Relaxed point defects in SnS2 (P63mc)

Each is one defect in a periodic cell, named by the atoms that it adds and removes. Nearby atoms may have rearranged, and its site needn't be the most stable one. Unless it was free, the lattice is the bulk crystal's, which may come from another functional.

Sb in place of one Sn atom (S36SbSn17, charge -1), loosely relaxed in r2SCAN+rVV10:
54
Lattice="10.9826 0 0 5.4913 9.5112 0 0 0 11.9437" pbc="T T T"
Sn 3.642 2.096 0.02
Sn 7.325 2.094 0.022
Sb 10.972 2.085 0.022
Sn 5.481 5.259 0.002
Sn 9.152 5.252 0.02
Sn 12.803 5.258 0.023
Sn 7.306 8.446 0.021
Sn 10.968 8.415 0.038
Sn 14.639 8.437 0.024
S 5.488 3.149 1.468
S 1.931 3.214 1.529
S 9.031 3.205 1.538
S 3.658 6.323 1.472
S 7.323 6.328 1.462
S 10.987 6.315 1.511
S 5.471 9.361 1.546
S 9.161 9.503 1.495
S 12.792 9.488 1.489
S 3.671 2.118 4.496
S 7.345 2.121 4.503
S 11.004 2.123 4.506
S 5.506 5.298 4.499
S 9.172 5.287 4.51
S 12.831 5.286 4.493
S 7.341 8.464 4.501
S 10.998 8.453 4.494
S 14.657 8.462 4.508
Sn 1.839 1.058 5.972
Sn 5.496 1.06 5.952
Sn 9.167 1.061 5.971
Sn 3.668 4.232 5.959
Sn 7.328 4.232 5.965
Sn 11 4.231 5.972
Sn 5.505 7.404 5.967
Sn 9.161 7.404 5.965
Sn 12.818 7.394 5.962
S 3.668 0 7.43
S 7.317 0.002 7.418
S 1.839 3.166 7.437
S 5.489 3.174 7.424
S 9.156 3.173 7.433
S 3.667 6.342 7.427
S 7.327 6.339 7.434
S 10.98 6.343 7.432
S 5.495 9.508 7.442
S 1.929 0.983 10.446
S 10.986 4.315 10.448
S 5.48 1.022 10.528
S 9.033 0.969 10.456
S 3.65 4.202 10.485
S 7.301 4.2 10.486
S 5.473 7.364 10.487
S 9.127 7.363 10.512
S 12.803 7.368 10.513

Sb in place of one Sn atom (S36SbSn17, atomic moments summing to 0.7 μB), loosely relaxed in r2SCAN+rVV10:
54
Lattice="10.9826 0 0 5.4913 9.5112 0 0 0 11.9437" pbc="T T T"
Sn 3.67 2.104 0.008
Sn 7.304 2.107 0.011
Sb 10.977 2.088 0.007
Sn 5.489 5.273 0.007
Sn 9.144 5.284 0.007
Sn 12.813 5.285 0.007
Sn 7.308 8.443 0.008
Sn 10.972 8.436 0.008
Sn 14.65 8.44 0.011
S 1.869 3.187 1.485
S 5.49 3.171 1.482
S 9.113 3.183 1.492
S 3.664 6.336 1.475
S 7.323 6.343 1.474
S 10.986 6.331 1.479
S 5.487 9.463 1.52
S 9.149 9.507 1.468
S 12.814 9.5 1.461
S 3.674 2.122 4.508
S 7.336 2.122 4.521
S 10.995 2.122 4.511
S 5.498 5.292 4.508
S 9.174 5.289 4.508
S 12.824 5.294 4.496
S 10.997 8.448 4.503
S 7.335 8.46 4.509
S 14.654 8.454 4.502
Sn 5.492 1.048 5.967
Sn 9.164 1.048 5.972
Sn 1.837 1.058 5.972
Sn 3.657 4.234 5.968
Sn 7.329 4.24 5.97
Sn 10.997 4.231 5.973
Sn 5.496 7.401 5.971
Sn 9.157 7.398 5.973
Sn 12.82 7.395 5.971
S 1.83 3.161 7.441
S 5.487 3.167 7.419
S 9.154 3.163 7.426
S 3.662 6.339 7.438
S 7.319 6.345 7.441
S 10.981 6.339 7.438
S 5.497 9.505 7.443
S 9.146 9.505 7.44
S 12.81 9.507 7.433
S 1.87 1.027 10.459
S 5.485 1.032 10.487
S 9.093 1.021 10.467
S 3.651 4.212 10.49
S 7.312 4.211 10.487
S 10.978 4.246 10.467
S 5.48 7.374 10.479
S 9.128 7.385 10.484
S 12.813 7.392 10.49

Sb in place of one Sn atom (S76SbSn37, charge +1), relaxed in r2SCAN+rVV10:
114
Lattice="-3.6609 -6.3408 11.9437 -9.1522 -3.1704 -11.9437 1.8304 -15.852 0" pbc="T T T"
S -7.319 -18.981 -10.489
S -7.324 -12.687 -10.494
S -7.323 -16.908 -7.43
S -9.154 -13.741 -7.431
S -5.494 -13.737 -7.432
S -7.326 -10.568 -7.436
S -9.149 -7.401 -7.438
S -5.494 -7.398 -7.44
S -7.32 -4.224 -7.435
Sn -9.154 -17.964 -5.968
Sn -5.492 -17.964 -5.968
Sn -7.323 -14.796 -5.966
Sn -3.664 -14.794 -5.968
Sn -9.153 -11.624 -5.969
Sn -5.494 -11.619 -5.97
Sn -7.319 -8.454 -5.97
Sn -9.151 -5.286 -5.976
Sn -5.488 -5.286 -5.973
S -9.155 -22.194 -4.516
S -7.324 -19.025 -4.508
S -9.156 -15.852 -4.502
S -5.493 -15.852 -4.501
S -1.827 -15.849 -4.508
S -7.324 -12.681 -4.504
S -3.664 -12.679 -4.508
S -9.158 -9.506 -4.505
S -5.492 -9.508 -4.501
S -7.323 -6.339 -4.508
S -3.663 -6.341 -4.499
S -5.492 -3.172 -4.507
S -7.329 -21.139 -1.455
S -9.158 -17.963 -1.482
S -5.5 -17.973 -1.47
S -1.84 -17.965 -1.474
S -10.982 -14.782 -1.473
S -7.323 -14.797 -1.475
S -3.66 -14.8 -1.482
S 0.036 -14.777 -1.462
S -9.146 -11.622 -1.482
S -5.48 -11.634 -1.473
S -1.828 -11.631 -1.456
S -7.317 -8.464 -1.477
S -3.659 -8.453 -1.47
S -11.016 -8.433 -1.461
S -5.487 -5.284 -1.468
S -1.83 -5.285 -1.472
Sb -10.982 -23.251 -0.005
Sn -5.477 -20.079 0.002
Sn -9.136 -20.048 -0.004
Sn -10.979 -16.895 -0.009
Sn -7.322 -16.906 -0.006
Sn -3.673 -16.91 -0.008
Sn -0.017 -16.939 -0.003
Sn -9.147 -13.741 -0.005
Sn -5.496 -13.744 -0.005
Sn -1.863 -13.741 -0.003
Sn -10.962 -10.599 -0.004
Sn -7.31 -10.58 -0.01
Sn -3.672 -10.558 0.002
Sn -0.019 -10.541 -0.004
Sn -9.114 -7.398 -0.004
Sn -5.486 -7.396 -0.002
Sn -1.833 -7.395 -0.001
Sn -3.655 -4.234 0
Sn -0.003 -4.241 0.002
S -9.186 -22.214 1.452
S -7.311 -19.027 1.469
S -3.647 -19.016 1.464
S -9.149 -15.852 1.464
S -5.492 -15.853 1.465
S -1.821 -15.85 1.452
S -10.988 -12.688 1.471
S -7.321 -12.683 1.465
S -3.661 -12.674 1.468
S 0.039 -12.705 1.456
S -9.154 -9.508 1.45
S -5.502 -9.505 1.468
S -1.834 -9.516 1.474
S 0.002 -6.353 1.468
S -7.32 -6.336 1.477
S -3.659 -6.343 1.471
S -1.821 -3.171 1.478
S -7.323 -23.247 4.51
S -5.496 -20.076 4.508
S -7.327 -16.903 4.506
S -3.662 -16.904 4.504
S 0.002 -16.904 4.507
S -5.495 -13.737 4.505
S -1.832 -13.74 4.511
S -7.325 -10.565 4.504
S -3.665 -10.57 4.509
S -5.496 -7.399 4.501
S -1.83 -7.401 4.504
S -3.661 -4.228 4.497
Sn -3.662 -21.136 5.962
Sn -5.496 -17.959 5.967
Sn -1.833 -17.969 5.963
Sn -7.325 -14.79 5.973
Sn -3.668 -14.794 5.974
Sn -5.497 -11.626 5.973
Sn -1.835 -11.626 5.975
Sn -7.321 -8.455 5.972
Sn -3.664 -8.453 5.966
Sn -1.831 -5.286 5.964
S -3.666 -19.024 7.427
S -5.497 -15.851 7.439
S -1.835 -15.86 7.434
S -3.666 -12.682 7.439
S -5.491 -9.512 7.437
S -1.835 -9.51 7.435
S -3.663 -6.34 7.43
S -1.831 -18.008 10.482
S -3.654 -14.791 10.469
S -3.659 -8.448 10.488

Sb in place of one Sn atom (S36SbSn17, charge +1), loosely relaxed in HSE06:
54
Lattice="10.9826 0 0 5.4913 9.5112 0 0 0 11.9437" pbc="T T T"
Sb 10.981 2.121 -0.001
Sn 5.491 5.283 0.015
S 3.662 0.009 1.42
S 7.333 0.013 1.418
S 10.989 0.063 1.429
S 9.205 3.154 1.437
S 12.773 3.155 1.433
S 10.986 6.337 1.423
S 5.494 3.179 1.459
S 3.667 6.341 1.458
S 7.331 6.346 1.46
S 3.672 2.126 4.532
S 7.33 2.123 4.533
S 10.995 2.125 4.533
S 5.5 5.288 4.532
S 9.166 5.292 4.53
S 12.821 5.291 4.525
S 7.333 8.461 4.538
S 10.995 8.46 4.544
S 14.652 8.461 4.535
Sn 1.835 1.062 5.972
Sn 5.491 1.06 5.978
Sn 9.154 1.06 5.971
Sn 3.657 4.233 5.972
Sn 7.327 4.232 5.972
Sn 10.988 4.233 5.972
Sn 5.492 7.394 5.974
Sn 9.154 7.394 5.981
Sn 12.817 7.389 5.979
S 5.483 3.17 7.412
S 9.15 3.167 7.412
S 12.805 3.166 7.416
S 3.656 6.334 7.421
S 7.314 6.335 7.419
S 10.976 6.332 7.425
S 9.142 9.504 7.419
S 12.809 9.502 7.415
S 16.469 9.505 7.41
S 5.485 1.046 10.486
S 1.773 1.074 10.509
S 9.19 1.073 10.514
S 3.645 4.217 10.516
S 7.321 4.219 10.512
S 10.973 4.167 10.501
S 5.485 7.395 10.516
S 9.141 7.384 10.476
S 12.804 7.388 10.475
Sn 3.68 2.116 11.942
Sn 7.298 2.119 11.942
Sn 9.14 5.3 11.939
Sn 12.821 5.304 11.94
Sn 7.333 8.432 11.941
Sn 10.98 8.447 11.919
Sn 14.628 8.429 11.939

Sb in place of one Sn atom (S36SbSn17, atomic moments summing to 0.7 μB), relaxed in HSE06:
54
Lattice="10.9826 0 0 5.4913 9.5112 0 0 0 11.9437" pbc="T T T"
Sn 3.663 2.105 0.006
Sn 7.309 2.1 0.009
Sb 10.978 2.098 0.007
Sn 5.486 5.275 0.005
Sn 9.143 5.276 0.006
Sn 12.817 5.279 0.005
Sn 7.315 8.443 0.007
Sn 10.979 8.446 0.009
Sn 14.635 8.439 0.01
S 3.664 0.002 1.447
S 7.326 6.342 1.449
S 10.99 6.336 1.446
S 1.864 3.184 1.461
S 5.494 3.17 1.45
S 9.117 3.178 1.467
S 3.666 6.339 1.452
S 5.485 9.469 1.476
S 12.815 9.507 1.453
S 3.675 2.119 4.529
S 7.338 2.121 4.527
S 10.998 2.12 4.532
S 5.507 5.292 4.531
S 9.167 5.29 4.533
S 12.828 5.29 4.531
S 7.336 8.462 4.532
S 10.997 8.461 4.531
S 14.659 8.464 4.532
Sn 1.836 1.057 5.974
Sn 5.498 1.06 5.969
Sn 9.157 1.06 5.973
Sn 3.667 4.227 5.97
Sn 7.327 4.225 5.972
Sn 10.989 4.227 5.973
Sn 5.497 7.398 5.973
Sn 9.157 7.399 5.973
Sn 12.819 7.399 5.971
S 1.829 3.163 7.415
S 5.487 3.165 7.413
S 9.15 3.165 7.416
S 3.657 6.334 7.413
S 7.319 6.332 7.414
S 10.98 6.334 7.413
S 9.152 9.507 7.413
S 12.808 9.506 7.412
S 16.469 9.505 7.414
S 1.855 1.027 10.488
S 5.478 1.039 10.507
S 9.108 1.022 10.496
S 3.653 4.209 10.507
S 7.305 4.203 10.511
S 10.978 4.245 10.491
S 5.474 7.38 10.509
S 9.137 7.38 10.511
S 12.801 7.38 10.508

Sb in place of one Sn atom (S36SbSn17, charge -1), relaxed in HSE06:
54
Lattice="10.9826 0 0 5.4913 9.5112 0 0 0 11.9437" pbc="T T T"
Sn 3.649 2.094 0.014
Sn 7.313 2.088 0.021
Sb 10.975 2.092 0.02
Sn 5.483 5.263 0
Sn 9.15 5.253 0.015
Sn 12.803 5.254 0.014
Sn 7.307 8.439 0.017
Sn 10.971 8.429 0.036
Sn 14.635 8.434 0.023
S 5.488 3.159 1.447
S 3.658 6.321 1.446
S 7.327 6.328 1.44
S 1.942 3.215 1.498
S 9.022 3.207 1.505
S 10.99 6.326 1.477
S 5.475 9.355 1.511
S 9.157 9.503 1.474
S 12.799 9.488 1.477
S 3.679 2.12 4.524
S 7.343 2.123 4.526
S 11.003 2.122 4.533
S 5.511 5.295 4.525
S 9.172 5.291 4.53
S 12.831 5.291 4.526
S 7.34 8.464 4.531
S 11.001 8.457 4.518
S 14.662 8.465 4.529
Sn 1.841 1.06 5.975
Sn 5.5 1.057 5.959
Sn 9.161 1.06 5.974
Sn 3.67 4.231 5.964
Sn 7.332 4.231 5.968
Sn 10.993 4.23 5.974
Sn 5.501 7.4 5.97
Sn 9.163 7.401 5.968
Sn 12.822 7.401 5.965
S 1.833 3.167 7.415
S 5.491 3.168 7.404
S 9.153 3.166 7.416
S 3.66 6.337 7.41
S 7.323 6.338 7.412
S 10.985 6.341 7.41
S 5.492 9.506 7.416
S 9.158 9.507 7.41
S 12.807 9.509 7.408
S 1.932 0.976 10.474
S 5.476 1.023 10.531
S 9.03 0.969 10.49
S 3.656 4.202 10.502
S 7.298 4.192 10.506
S 10.979 4.325 10.467
S 5.467 7.364 10.503
S 9.133 7.365 10.535
S 12.795 7.367 10.534

Ga in place of one Sn atom (GaS36Sn17, charge +1), relaxed in r2SCAN+rVV10:
54
Lattice="10.9826 0 0 5.4913 9.5112 0 0 0 11.9437" pbc="T T T"
Sn 7.307 2.07 0.016
Sn 5.472 5.277 0.04
Sn 14.596 8.467 0.02
Ga 10.872 2.049 0.265
Sn 8.984 5.293 0.279
Sn 7.241 8.318 0.282
S 3.583 0.066 1.376
S 12.776 3.158 1.44
S 10.995 6.245 1.369
S 10.955 0.037 1.531
S 5.463 3.149 1.452
S 9.167 3.135 1.522
S 14.607 6.339 1.452
S 12.715 9.461 1.465
S 7.229 6.294 1.713
S 3.698 2.112 4.48
S 7.344 2.121 4.494
S 11.005 2.126 4.493
S 5.518 5.304 4.489
S 9.169 5.308 4.51
S 12.828 5.321 4.48
S 7.348 8.462 4.506
S 10.987 8.458 4.511
S 14.66 8.473 4.501
Sn 1.85 1.066 5.945
Sn 3.686 4.243 5.916
Sn 11 4.238 5.944
Sn 5.505 1.065 5.967
Sn 9.165 1.067 5.964
Sn 7.335 4.226 5.965
Sn 5.501 7.412 5.967
Sn 9.161 7.407 5.994
Sn 12.825 7.405 5.971
S 0.01 0.012 7.426
S 3.656 0.012 7.444
S 7.325 0.001 7.432
S 1.87 3.192 7.367
S 5.495 3.178 7.418
S 9.168 3.174 7.426
S 3.672 6.341 7.419
S 7.317 6.334 7.431
S 10.985 6.326 7.442
S 1.531 1.766 10.272
S 11.452 3.565 10.281
S 5.422 1.057 10.441
S 3.809 4.311 10.402
S 12.779 7.335 10.437
S 9.171 1.064 10.603
S 7.407 4.247 10.559
S 9.032 7.334 10.589
S 5.553 7.462 10.566
Sn 3.613 2.202 11.871
Sn 12.867 5.203 11.865
Sn 10.945 8.435 11.854

Ga in place of one Sn atom (GaS36Sn17, charge +3), loosely relaxed in r2SCAN+rVV10:
54
Lattice="10.9826 0 0 5.4913 9.5112 0 0 0 11.9437" pbc="T T T"
Sn 5.55 5.167 0.011
Sn 7.397 1.998 0.087
Sn 9.165 5.135 0.132
Sn 14.701 8.337 0.098
Sn 7.347 8.14 0.285
Ga 10.734 1.778 0.665
S 1.72 2.913 1.049
S 3.651 6.125 1.418
S 11.094 6.162 1.373
S 9.145 9.476 1.361
S 5.501 3.07 1.523
S 12.811 9.388 1.492
S 7.37 6.11 1.649
S 9.155 3.098 1.668
S 5.541 9.264 1.702
S 5.536 5.381 4.435
S 7.295 2.154 4.523
S 9.171 5.353 4.5
S 7.334 8.49 4.503
S 10.954 8.518 4.519
S 14.629 8.483 4.528
S 3.576 2.209 4.591
S 10.978 2.165 4.567
S 12.803 5.263 4.6
Sn 7.331 4.289 5.946
Sn 3.812 4.38 5.885
Sn 1.782 1.023 5.968
Sn 5.455 1.101 6
Sn 9.117 1.089 5.989
Sn 10.887 4.298 5.999
Sn 12.785 7.45 5.991
Sn 5.491 7.458 5.986
Sn 9.136 7.458 5.998
S 5.474 3.25 7.415
S 7.297 6.38 7.437
S 10.948 6.422 7.448
S 14.647 6.37 7.441
S 7.29 0.047 7.454
S 10.958 0.03 7.469
S 3.596 0.069 7.478
S 9.085 3.213 7.451
S 12.715 3.232 7.578
S 11.78 2.661 9.346
S 11.104 4.444 10.074
S 3.802 4.11 10.376
S 12.961 7.426 10.421
S 5.551 0.955 10.454
S 7.426 4.095 10.555
S 9.132 7.249 10.564
S 5.621 7.375 10.571
S 9.46 1.07 10.767
Sn 12.893 5.206 11.726
Sn 3.851 2.095 11.924
Sn 11.045 8.319 11.879

Ga in place of one Sn atom (GaS36Sn17, atomic moments summing to 0.7 μB), loosely relaxed in r2SCAN+rVV10:
54
Lattice="10.9826 0 0 5.4913 9.5112 0 0 0 11.9437" pbc="T T T"
Sn 3.634 2.102 0.011
Ga 11.079 2.224 0.031
Sn 12.792 5.24 0.01
Sn 5.497 5.259 0.013
Sn 9.161 5.251 0.001
Sn 10.963 8.436 0.004
Sn 14.6 8.381 0.012
Sn 7.339 2.103 0.056
S 10.927 0.097 1.361
S 9.219 3.135 1.423
S 7.318 6.366 1.449
S 5.487 3.162 1.485
S 12.795 3.159 1.47
S 3.663 6.312 1.484
S 10.977 6.339 1.472
S 9.136 9.5 1.468
S 12.808 9.482 1.48
S 3.671 2.121 4.506
S 7.33 2.122 4.505
S 10.992 2.121 4.507
S 5.504 5.295 4.509
S 9.158 5.29 4.512
S 12.819 5.294 4.506
S 7.32 8.469 4.501
S 10.995 8.47 4.516
S 14.654 8.465 4.504
Sn 1.834 1.063 5.972
Sn 5.492 1.067 5.976
Sn 9.151 1.062 5.965
Sn 3.662 4.231 5.967
Sn 7.321 4.228 5.975
Sn 10.986 4.232 5.975
Sn 5.491 7.402 5.972
Sn 9.156 7.4 5.971
Sn 12.816 7.397 5.974
S 7.324 -0.001 7.443
S 10.972 0.003 7.437
S 5.482 3.171 7.44
S 9.147 3.16 7.441
S 12.807 3.168 7.434
S 7.314 6.34 7.433
S 10.976 6.338 7.44
S 14.638 6.338 7.436
S 9.145 9.507 7.436
S 5.504 1.039 10.504
S 1.77 1.097 10.527
S 3.662 4.207 10.492
S 7.318 4.184 10.491
S 10.983 4.161 10.514
S 5.464 7.365 10.486
S 9.137 7.378 10.481
S 12.788 7.357 10.481
S 9.226 1.032 10.589
Sn 7.299 8.477 11.908

Ga in place of one Sn atom (GaS36Sn17, charge +2, atomic moments summing to 0.6 μB), loosely relaxed in r2SCAN+rVV10:
54
Lattice="10.9826 0 0 5.4913 9.5112 0 0 0 11.9437" pbc="T T T"
Sn 7.352 1.967 0.067
Sn 9.114 5.137 0.129
Sn 14.7 8.339 0.115
Sn 7.376 8.146 0.33
Ga 10.725 1.827 0.71
S 12.651 2.968 1.143
S 5.398 2.991 1.403
S 11.07 6.14 1.352
S 3.662 6.138 1.456
S 9.194 9.377 1.461
S 12.83 9.376 1.517
S 7.32 6.076 1.646
S 9.083 3.101 1.663
S 5.551 9.299 1.708
S 7.295 2.168 4.515
S 10.988 2.177 4.545
S 5.538 5.379 4.452
S 9.157 5.376 4.495
S 7.352 8.486 4.501
S 10.976 8.536 4.526
S 14.64 8.495 4.508
S 3.592 2.221 4.602
S 12.813 5.277 4.605
Sn 3.81 4.385 5.921
Sn 1.789 1.029 5.956
Sn 5.476 1.114 6.01
Sn 9.125 1.101 5.967
Sn 7.332 4.291 5.953
Sn 10.878 4.313 5.974
Sn 5.492 7.47 5.977
Sn 9.155 7.474 6.005
Sn 12.803 7.472 5.994
S 5.489 3.247 7.438
S 9.099 3.212 7.445
S 7.306 6.39 7.427
S 10.966 6.424 7.446
S 14.65 6.397 7.447
S 10.958 0.042 7.456
S 3.608 0.086 7.482
S 7.32 0.064 7.455
S 12.725 3.24 7.533
S 11.877 2.686 9.365
S 11.114 4.419 10.095
S 3.782 4.207 10.321
S 5.685 0.881 10.403
S 7.406 4.091 10.542
S 12.958 7.396 10.453
S 9.12 7.254 10.562
S 5.633 7.391 10.613
S 9.487 1.08 10.797
Sn 3.7 1.963 11.725
Sn 12.912 5.183 11.764
Sn 5.5 5.126 11.937
Sn 11.043 8.325 11.898

Ga in place of one Sn atom (GaS76Sn37, charge -1), relaxed in r2SCAN+rVV10:
114
Lattice="-3.6609 -6.3408 11.9437 -9.1522 -3.1704 -11.9437 1.8304 -15.852 0" pbc="T T T"
S -7.323 -18.951 -10.505
S -7.319 -12.683 -10.471
S -7.326 -16.909 -7.442
S -9.153 -13.738 -7.439
S -5.493 -13.741 -7.439
S -7.324 -10.567 -7.433
S -9.158 -7.397 -7.434
S -5.495 -7.398 -7.432
S -7.329 -4.228 -7.439
Sn -9.152 -17.967 -5.973
Sn -5.498 -17.966 -5.976
Sn -7.324 -14.799 -5.974
Sn -3.663 -14.796 -5.971
Sn -9.155 -11.626 -5.969
Sn -5.493 -11.629 -5.972
Sn -7.328 -8.454 -5.969
Sn -9.158 -5.283 -5.97
Sn -5.499 -5.281 -5.972
S -9.153 -22.191 -4.496
S -7.324 -19.022 -4.502
S -9.155 -15.854 -4.506
S -5.494 -15.854 -4.506
S -1.835 -15.851 -4.501
S -7.324 -12.685 -4.506
S -3.663 -12.683 -4.504
S -9.156 -9.513 -4.501
S -5.495 -9.513 -4.508
S -7.327 -6.34 -4.504
S -3.666 -6.339 -4.51
S -5.498 -3.167 -4.506
S -7.318 -21.134 -1.47
S -9.153 -17.985 -1.451
S -5.487 -17.964 -1.456
S -1.816 -17.953 -1.452
S -10.984 -14.799 -1.456
S -7.322 -14.795 -1.454
S -3.643 -14.788 -1.452
S -9.167 -11.61 -1.451
S -5.494 -11.621 -1.457
S -1.832 -11.625 -1.468
S -3.665 -8.452 -1.458
S -5.49 -5.279 -1.459
S -1.829 -5.286 -1.458
S 0.056 -14.761 -1.443
S -11.039 -8.418 -1.438
S -7.34 -8.444 -1.449
Ga -10.981 -23.248 -0.005
Sn -9.181 -20.137 0.004
Sn -5.503 -20.085 0.002
Sn -10.982 -16.923 0.004
Sn -7.327 -16.919 0.004
Sn -3.649 -16.902 0.004
Sn 0.031 -16.847 0.001
Sn -9.158 -13.725 0.002
Sn -5.478 -13.739 0.003
Sn -1.762 -13.741 0.001
Sn -7.333 -10.56 0.004
Sn -3.65 -10.574 0.002
Sn 0.032 -10.626 0.002
Sn -11.015 -10.507 0.002
Sn -9.219 -7.394 0.003
Sn -5.504 -7.394 0.004
Sn -1.824 -7.409 0.003
Sn -3.655 -4.215 0.003
Sn 0 -4.212 0.002
S -9.208 -22.225 1.444
S 0.06 -12.716 1.44
S -7.334 -19.032 1.459
S -3.665 -19.022 1.464
S -5.492 -15.855 1.466
S -1.832 -15.852 1.476
S -9.153 -15.847 1.464
S -10.985 -12.659 1.457
S -7.316 -12.682 1.465
S -3.64 -12.69 1.456
S -9.15 -9.508 1.475
S -5.488 -9.512 1.463
S -1.815 -9.523 1.457
S -7.339 -6.346 1.459
S -3.658 -6.339 1.461
S 0.003 -6.336 1.463
S -1.827 -3.147 1.457
S -7.326 -23.249 4.506
S -5.492 -20.081 4.51
S -7.322 -16.911 4.51
S -3.661 -16.912 4.51
S -0.005 -16.91 4.506
S -5.491 -13.738 4.511
S -1.831 -13.738 4.506
S -7.325 -10.567 4.51
S -3.662 -10.565 4.509
S -5.494 -7.393 4.512
S -1.833 -7.393 4.512
S -3.664 -4.226 4.513
Sn -3.662 -21.134 5.981
Sn -5.49 -17.968 5.976
Sn -1.83 -17.965 5.98
Sn -7.323 -14.797 5.973
Sn -3.658 -14.797 5.973
Sn -5.492 -11.622 5.972
Sn -1.83 -11.625 5.97
Sn -7.327 -8.45 5.973
Sn -3.664 -8.452 5.976
Sn -1.835 -5.281 5.981
S -3.662 -19.021 7.447
S -5.492 -15.851 7.438
S -1.829 -15.851 7.443
S -3.662 -12.682 7.436
S -5.497 -9.51 7.439
S -1.834 -9.513 7.44
S -3.664 -6.342 7.447
S -1.828 -18.031 10.508
S -3.657 -14.814 10.492
S -3.662 -8.451 10.477

Co in place of one Sn atom (CoS36Sn17, charge -1), loosely relaxed in r2SCAN+rVV10:
54
Lattice="10.9826 0 0 5.4913 9.5112 0 0 0 11.9437" pbc="T T T"
Sn 3.614 2.116 0.003
Sn 7.368 2.109 0.012
Co 10.978 2.116 0.006
Sn 9.176 5.237 0.002
Sn 7.301 8.494 0.008
Sn 10.971 8.453 0.015
Sn 14.655 8.494 0.012
S 10.98 0.208 1.34
S 9.328 3.069 1.347
S 12.645 3.075 1.342
S 3.675 0.009 1.484
S 5.499 3.192 1.455
S 7.329 6.342 1.458
S 14.644 6.348 1.467
S 10.991 6.354 1.473
S 12.795 9.507 1.485
S 3.669 2.124 4.495
S 7.335 2.12 4.499
S 10.996 2.123 4.5
S 5.505 5.289 4.502
S 9.167 5.291 4.496
S 12.821 5.286 4.493
S 7.332 8.46 4.495
S 10.997 8.455 4.508
S 14.656 8.463 4.497
Sn 1.831 1.056 5.963
Sn 5.492 1.058 5.964
Sn 9.161 1.059 5.966
Sn 3.659 4.231 5.964
Sn 7.33 4.229 5.965
Sn 10.985 4.226 5.968
Sn 5.494 7.4 5.964
Sn 9.151 7.396 5.97
Sn 12.822 7.391 5.969
S 1.827 3.162 7.433
S 5.485 3.166 7.428
S 9.145 3.164 7.438
S 3.659 6.336 7.439
S 7.314 6.336 7.436
S 10.977 6.33 7.438
S 5.487 9.502 7.436
S 9.141 9.507 7.436
S 12.812 9.505 7.431
S 5.485 1.05 10.494
S 3.672 4.227 10.471
S 7.297 4.222 10.481
S 5.48 7.398 10.473
S 9.147 7.385 10.492
S 12.792 7.39 10.493
S 9.316 1.149 10.616
S 1.651 1.156 10.617
S 10.982 4.018 10.608
Sn 12.792 5.24 11.942
Sn 5.488 5.301 11.934

Co in place of one Sn atom (CoS36Sn17, charge +1), relaxed in r2SCAN+rVV10:
54
Lattice="10.9826 0 0 5.4913 9.5112 0 0 0 11.9437" pbc="T T T"
Sn 7.312 1.999 0.022
Sn 5.486 5.284 0.048
Sn 14.541 8.501 0.023
S 12.67 3.088 1.285
S 7.405 6.386 1.32
S 10.887 6.285 1.377
S 9.055 9.456 1.382
S 5.528 3.157 1.483
S 14.636 6.383 1.479
S 12.655 9.42 1.532
S 10.525 0.679 1.614
S 9.508 2.433 1.61
S 3.681 2.131 4.515
S 7.367 2.124 4.525
S 5.517 5.301 4.517
S 9.192 5.29 4.526
S 12.83 5.303 4.518
S 7.339 8.488 4.529
S 10.999 8.461 4.521
S 14.671 8.494 4.518
S 11.029 2.152 4.586
Sn 1.855 1.079 6.02
Sn 5.506 1.069 5.968
Sn 9.177 1.07 6.021
Sn 3.67 4.239 5.977
Sn 7.346 4.242 5.976
Sn 11.01 4.246 6.028
Sn 5.507 7.415 5.975
Sn 9.163 7.404 5.979
Sn 12.835 7.408 5.974
S 3.672 0.005 7.449
S 7.32 0 7.445
S 5.506 3.179 7.428
S 7.325 6.348 7.448
S 3.674 6.351 7.438
S 1.859 3.188 7.488
S 9.151 3.184 7.467
S 10.995 6.352 7.458
S 5.507 9.504 7.466
S 9.221 7.439 10.21
S 5.479 1.043 10.451
S 7.35 4.148 10.539
S 3.711 4.252 10.462
S 12.796 7.386 10.457
S 5.438 7.455 10.537
S 9.301 1.138 10.607
S 1.624 1.151 10.588
S 10.957 3.99 10.579
Sn 9.203 5.409 11.633
Sn 7.453 8.431 11.64
Sn 3.634 2.128 11.919
Co 11.015 2.13 11.899
Sn 12.807 5.245 11.91
Sn 10.97 8.448 11.911

Co in place of one Sn atom (CoS36Sn17, charge +3), relaxed in r2SCAN+rVV10:
54
Lattice="10.9826 0 0 5.4913 9.5112 0 0 0 11.9437" pbc="T T T"
Sn 5.483 5.386 0.014
S 10.958 0.551 0.693
S 9.403 3.167 0.965
S 12.548 3.181 0.975
S 7.394 0.25 1.242
S 3.544 0.252 1.228
S 5.479 3.234 1.345
S 10.963 6.559 1.365
S 7.33 6.457 1.488
S 14.634 6.456 1.487
S 5.558 5.192 4.431
S 7.4 8.338 4.611
S 11.03 8.27 4.603
S 14.666 8.35 4.6
S 3.621 1.963 4.715
S 7.449 1.974 4.728
S 9.313 4.955 4.85
S 12.742 4.973 4.815
S 11.03 2.047 4.976
Sn 3.843 4.157 5.917
Sn 7.229 4.146 5.98
Sn 5.53 7.273 5.992
Sn 5.528 0.875 6.084
Sn 9.205 7.219 6.086
Sn 12.843 7.225 6.076
Sn 1.873 0.791 6.244
Sn 9.19 0.797 6.238
Sn 11.04 4.039 6.548
S 5.501 3.072 7.498
S 3.714 6.151 7.47
S 7.331 6.171 7.49
S 5.526 9.192 7.627
S 9.246 9.297 7.593
S 12.792 9.297 7.58
S 11.014 6.247 7.694
S 1.922 2.721 8.105
S 9.12 2.73 8.089
S 1.605 1.69 9.921
S 9.349 1.694 9.918
S 5.481 1.195 10.309
S 10.97 4.473 10.334
S 3.705 4.489 10.379
S 7.236 4.479 10.371
S 5.474 7.431 10.425
S 9.079 7.58 10.399
S 12.848 7.584 10.403
Co 10.971 2.508 11.344
Sn 3.632 2.35 11.688
Sn 7.318 2.351 11.697
Sn 9.149 5.44 11.832
Sn 12.777 5.449 11.843
Sn 10.959 8.648 11.843
Sn 7.271 8.43 11.929
Sn 14.652 8.438 11.932
